Relaxed crystal structures

LaPbSn2 (P4/mmm), relaxed in r2SCAN:
{"group": "P4/mmm", "cell": {"a": 4.861, "c": 4.841}, "sites": [["La", "1a", 0, 0, 0], ["Pb", "1c", 0.5, 0.5, 0], ["Sn", "2e", 0, 0.5, 0.5]]}

La6TlPb (Fm-3m), relaxed in r2SCAN:
{"group": "Fm-3m", "cell": {"a": 10.179}, "sites": [["Pb", "4a", 0, 0, 0], ["Tl", "4b", 0.5, 0.5, 0.5], ["La", "24d", 0, 0.25, 0.25]]}

LaNb3Pb (P4/nmm), relaxed in r2SCAN:
{"group": "P4/nmm", "origin": 2, "cell": {"a": 4.755, "c": 10.804}, "sites": [["Nb", "2c", 0.25, 0.25, -0.0071], ["Nb", "4f", 0.75, 0.25, 0.135], ["Pb", "2c", 0.25, 0.25, 0.3135], ["La", "2c", 0.25, 0.25, 0.6312]]}

LaTlPb2 (P4/mmm), relaxed in r2SCAN:
{"group": "P4/mmm", "cell": {"a": 4.899, "c": 4.955}, "sites": [["La", "1a", 0, 0, 0], ["Tl", "1c", 0.5, 0.5, 0], ["Pb", "2e", 0, 0.5, 0.5]]}

La3PbH (Pm-3m), relaxed in PBEsol:
{"group": "Pm-3m", "cell": {"a": 5.031}, "sites": [["Pb", "1a", 0, 0, 0], ["H", "1b", 0.5, 0.5, 0.5], ["La", "3c", 0, 0.5, 0.5]]}

La3PbH (Pm-3m), relaxed in r2SCAN:
{"group": "Pm-3m", "cell": {"a": 5.126}, "sites": [["Pb", "1a", 0, 0, 0], ["H", "1b", 0.5, 0.5, 0.5], ["La", "3c", 0, 0.5, 0.5]]}

La3PbN (Pm-3m), relaxed in PBEsol:
{"group": "Pm-3m", "cell": {"a": 5.063}, "sites": [["Pb", "1a", 0, 0, 0], ["N", "1b", 0.5, 0.5, 0.5], ["La", "3c", 0, 0.5, 0.5]]}

La3PbO (Pm-3m), relaxed in PBEsol:
{"group": "Pm-3m", "cell": {"a": 5.011}, "sites": [["Pb", "1a", 0, 0, 0], ["O", "1b", 0.5, 0.5, 0.5], ["La", "3c", 0, 0.5, 0.5]]}

La6Pb2HO (Fm-3m), relaxed in PBEsol:
{"group": "Fm-3m", "cell": {"a": 10.073}, "sites": [["O", "4a", 0, 0, 0], ["H", "4b", 0.5, 0.5, 0.5], ["Pb", "8c", 0.25, 0.25, 0.25], ["La", "24e", 0.2472, 0, 0]]}

La2ThPb (P4/mmm), relaxed in PBEsol:
{"group": "P4/mmm", "cell": {"a": 4.947, "c": 4.949}, "sites": [["Pb", "1a", 0, 0, 0], ["Th", "1c", 0.5, 0.5, 0], ["La", "2e", 0, 0.5, 0.5]]}

La6PbBiO2 (Fm-3m), relaxed in r2SCAN:
{"group": "Fm-3m", "cell": {"a": 10.154}, "sites": [["Pb", "4a", 0, 0, 0], ["Bi", "4b", 0.5, 0.5, 0.5], ["O", "8c", 0.25, 0.25, 0.25], ["La", "24d", 0, 0.25, 0.25]]}
